Relaxed crystal structures

Na2MgHf(PO4)2(SO4) (Cc), relaxed in PBE0:
{"group": "Cc", "cell": {"a": 15.22, "b": 8.858, "c": 9.026, "beta": 124.38}, "sites": [["Na", "4a", 0, 0.0672, 0], ["Na", "4a", 0.0877, 0.2674, 0.7433], ["Mg", "4a", 0.2027, 0.2517, 0.1628], ["Hf", "4a", 0.4059, 0.2509, 0.7778], ["P", "4a", 0.1543, 0.0964, 0.4533], ["P", "4a", 0.301, 0.4607, 0.9665], ["S", "4a", 0.4512, 0.0991, 0.4712], ["O", "4a", 0.036, 0.3254, -0.0303], ["O", "4a", 0.0644, 0.1747, 0.4609], ["O", "4a", 0.1455, 0.0723, -0.0268], ["O", "4a", 0.1415, 0.1337, 0.2793], ["O", "4a", 0.2368, 0.3564, 0.0008], ["O", "4a", 0.2359, 0.4394, 0.3067], ["O", "4a", 0.2611, 0.1613, 0.6154], ["O", "4a", 0.349, 0.149, 0.3205], ["O", "4a", 0.3808, 0.4407, 0.6354], ["O", "4a", 0.3797, 0.3641, 0.9441], ["O", "4a", 0.4627, 0.1311, 0.6426], ["O", "4a", 0.4624, 0.0673, 0.9668]]}

Na2AlSn(PO4)3 (Cc), relaxed in PBE0:
{"group": "Cc", "cell": {"a": 14.902, "b": 8.562, "c": 8.765, "beta": 124.08}, "sites": [["Na", "4a", 0, 0.1073, 0], ["Na", "4a", 0.252, 0.2447, 0.2477], ["Al", "4a", 0.107, 0.2539, 0.8178], ["Sn", "4a", 0.4, 0.2459, 0.6997], ["P", "4a", 0.0096, 0.4583, 0.0126], ["P", "4a", 0.1457, 0.1028, 0.5031], ["P", "4a", 0.3584, 0.3856, 0.0202], ["O", "4a", 0.0515, 0.1677, 0.3162], ["O", "4a", 0.0681, 0.4355, 0.6781], ["O", "4a", 0.0887, 0.3544, 0.9997], ["O", "4a", 0.1295, 0.1386, 0.6561], ["O", "4a", 0.1485, 0.0747, 0.987], ["O", "4a", 0.2457, 0.1774, 0.5262], ["O", "4a", 0.2563, 0.3069, 0.9785], ["O", "4a", 0.3489, 0.4344, 0.5263], ["O", "4a", 0.3753, 0.3714, 0.8628], ["O", "4a", 0.4363, 0.0469, 0.8323], ["O", "4a", 0.4276, 0.1533, 0.5147], ["O", "4a", 0.4581, 0.3242, 0.1991]]}

K2SrP4O12 (I-4), relaxed in PBE0:
{"group": "I-4", "cell": {"a": 7.515, "c": 10.272}, "sites": [["K", "4e", 0, 0, 0.1747], ["Sr", "2c", 0, 0.5, 0.25], ["P", "8g", 0.1612, 0.2146, 0.5317], ["O", "8g", 0.048, 0.8054, 0.5639], ["O", "8g", 0.1222, 0.6957, 0.0449], ["O", "8g", 0.1859, 0.7486, 0.3412]]}

K2SrP4O12 (I-4), relaxed in r2SCAN:
{"group": "I-4", "cell": {"a": 7.44, "c": 10.164}, "sites": [["K", "4e", 0, 0, 0.1737], ["Sr", "2c", 0, 0.5, 0.25], ["P", "8g", 0.1585, 0.2194, 0.5339], ["O", "8g", 0.0536, 0.8046, 0.565], ["O", "8g", 0.1133, 0.6925, 0.0413], ["O", "8g", 0.1889, 0.7521, 0.3368]]}

Na2CaP4O12 (P4/nbm), relaxed in PBE0:
{"group": "P4/nbm", "origin": 2, "cell": {"a": 9.686, "c": 4.979}, "sites": [["Na", "4e", 0, 0, 0], ["Ca", "2a", 0.25, 0.25, 0], ["P", "8l", 0.5327, 0.25, 0.5], ["O", "8m", 0.1369, 0.8631, 0.3756], ["O", "16n", 0.0425, 0.1907, 0.2679]]}

Ba3BP3O12 (Ibca), relaxed in PBE0:
{"group": "Ibca", "cell": {"a": 7.113, "b": 14.307, "c": 22.419}, "sites": [["Ba", "8d", 0.25, 0.0684, 0], ["Ba", "16f", 0.1502, 0.113, 0.3236], ["B", "8e", 0, 0.25, 0.0829], ["P", "8d", 0.25, 0.3236, 0], ["P", "16f", 0.1638, 0.1238, 0.1591], ["O", "16f", 0.0008, 0.165, 0.1175], ["O", "16f", 0.055, 0.0771, 0.2094], ["O", "16f", 0.0987, 0.1165, 0.4723], ["O", "16f", 0.1706, 0.2489, 0.546], ["O", "16f", 0.2049, 0.2005, 0.8201], ["O", "16f", 0.2298, 0.0513, 0.8781]]}

Na2TiNbSi2O8(PO4) (Cc), relaxed in PBE0:
{"group": "Cc", "cell": {"a": 15.231, "b": 8.782, "c": 8.928, "beta": 124.93}, "sites": [["Na", "4a", 0, 0.0575, 0], ["Na", "4a", 0.0684, 0.2788, 0.7294], ["Ti", "4a", 0.416, 0.2542, 0.8033], ["Nb", "4a", 0.2073, 0.2491, 0.1712], ["Si", "4a", 0.1673, 0.1117, 0.4863], ["Si", "4a", 0.315, 0.46, -0.005], ["P", "4a", 0.4575, 0.1021, 0.4935], ["O", "4a", 0.0482, 0.3174, -0.0069], ["O", "4a", 0.0688, 0.1837, 0.482], ["O", "4a", 0.1618, 0.0734, 0.0054], ["O", "4a", 0.1571, 0.1392, 0.296], ["O", "4a", 0.2309, 0.3571, 0.006], ["O", "4a", 0.2463, 0.4237, 0.3222], ["O", "4a", 0.2808, 0.1797, 0.6524], ["O", "4a", 0.3534, 0.1708, 0.3239], ["O", "4a", 0.3938, 0.4397, 0.6772], ["O", "4a", 0.3926, 0.3553, 0.9688], ["O", "4a", 0.4646, 0.1441, 0.6644], ["O", "4a", 0.4621, 0.0677, 0.9744]]}

Na2CaP4O12 (P4/nbm), relaxed in r2SCAN:
{"group": "P4/nbm", "origin": 2, "cell": {"a": 9.645, "c": 4.95}, "sites": [["Na", "4e", 0, 0, 0], ["Ca", "2a", 0.25, 0.25, 0], ["P", "8l", 0.5319, 0.25, 0.5], ["O", "8m", 0.1369, 0.8631, 0.3712], ["O", "16n", 0.0436, 0.1889, 0.2672]]}
